Relaxed crystal structures

YSc3S6 (Ia-3), relaxed in r2SCAN:
{"group": "Ia-3", "cell": {"a": 12.161}, "sites": [["Y", "8b", 0.25, 0.25, 0.25], ["Sc", "24d", 0.9516, 0, 0.25], ["S", "48e", 0.3973, 0.1566, 0.387]]}

La3YSe6 (Ia-3), relaxed in r2SCAN:
{"group": "Ia-3", "cell": {"a": 13.788}, "sites": [["Y", "8b", 0.25, 0.25, 0.25], ["La", "24d", 0.952, 0, 0.25], ["Se", "48e", 0.3895, 0.1647, 0.3802]]}

La3YS6 (C2/m), relaxed in r2SCAN:
{"group": "C2/m", "cell": {"a": 7.397, "b": 12.726, "c": 6.764, "beta": 110.83}, "sites": [["Y", "2a", 0, 0, 0], ["La", "2d", 0, 0.5, 0.5], ["La", "4h", 0, 0.1719, 0.5], ["S", "4i", 0.2197, 0, 0.7441], ["S", "8j", 0.2596, 0.3453, 0.7453]]}

La3YSe6 (R-3), relaxed in r2SCAN:
{"group": "R-3", "cell": {"a": 12.461, "c": 14.644}, "sites": [["La", "18f", 0.0494, 0.2707, 0.2008], ["Y", "3a", 0, 0, 0], ["Y", "3b", 0, 0, 0.5], ["Se", "18f", 0.0227, 0.2074, 0.3991], ["Se", "18f", 0.0314, 0.1919, 0.881]]}

Lu3YS6 (Fdd2), relaxed in r2SCAN:
{"group": "Fdd2", "cell": {"a": 10.867, "b": 7.75, "c": 23.259}, "sites": [["Y", "8a", 0, 0, 0.0833], ["Lu", "8a", 0, 0, 0.9142], ["Lu", "8a", 0, 0, 0.2523], ["Lu", "8a", 0, 0, 0.7451], ["S", "16b", -0.0002, 0.2386, 0.997], ["S", "16b", 0.0064, 0.2406, 0.1697], ["S", "16b", -0.0016, 0.2383, 0.8281]]}

Dy3YSe6 (R-3), relaxed in r2SCAN:
{"group": "R-3", "cell": {"a": 11.911, "c": 14.227}, "sites": [["Dy", "18f", 0.0518, 0.2713, 0.2021], ["Y", "3a", 0, 0, 0], ["Y", "3b", 0, 0, 0.5], ["Se", "18f", 0.018, 0.2121, 0.3963], ["Se", "18f", 0.0317, 0.1945, 0.8746]]}

Dy3YSe6 (R3), relaxed in r2SCAN:
{"group": "R3", "cell": {"a": 7.162, "c": 19.386}, "sites": [["Y", "3a", 0, 0, 0.35], ["Dy", "3a", 0, 0, 0.1536], ["Dy", "3a", 0, 0, 0.6535], ["Dy", "3a", 0, 0, 0.8499], ["Se", "9b", 0.3053, -0.0003, 0.2516], ["Se", "9b", 0.6947, -0.001, 0.7517]]}

Nd3YSe6 (R3), relaxed in r2SCAN:
{"group": "R3", "cell": {"a": 7.389, "c": 19.744}, "sites": [["Y", "3a", 0, 0, 0.35], ["Nd", "3a", 0, 0, 0.1489], ["Nd", "3a", 0, 0, 0.6514], ["Nd", "3a", 0, 0, 0.8533], ["Se", "9b", 0.2982, 0.0033, 0.2537], ["Se", "9b", 0.7024, 0.0148, 0.7526]]}

YAl3S6 (R3), relaxed in r2SCANh:
{"group": "R3", "cell": {"a": 6.27, "c": 16.802}, "sites": [["Y", "3a", 0, 0, 0.35], ["Al", "3a", 0, 0, 0.1465], ["Al", "3a", 0, 0, 0.6391], ["Al", "3a", 0, 0, 0.8378], ["S", "9b", 0.3152, -0.0083, 0.2372], ["S", "9b", 0.6898, -0.0437, 0.7443]]}

Tm3YS6 (R3), relaxed in r2SCAN:
{"group": "R3", "cell": {"a": 6.798, "c": 18.322}, "sites": [["Y", "3a", 0, 0, 0.35], ["Tm", "3a", 0, 0, 0.1502], ["Tm", "3a", 0, 0, 0.6491], ["Tm", "3a", 0, 0, 0.8484], ["S", "9b", 0.3038, -0.0016, 0.2481], ["S", "9b", 0.6961, -0.0072, 0.7488]]}
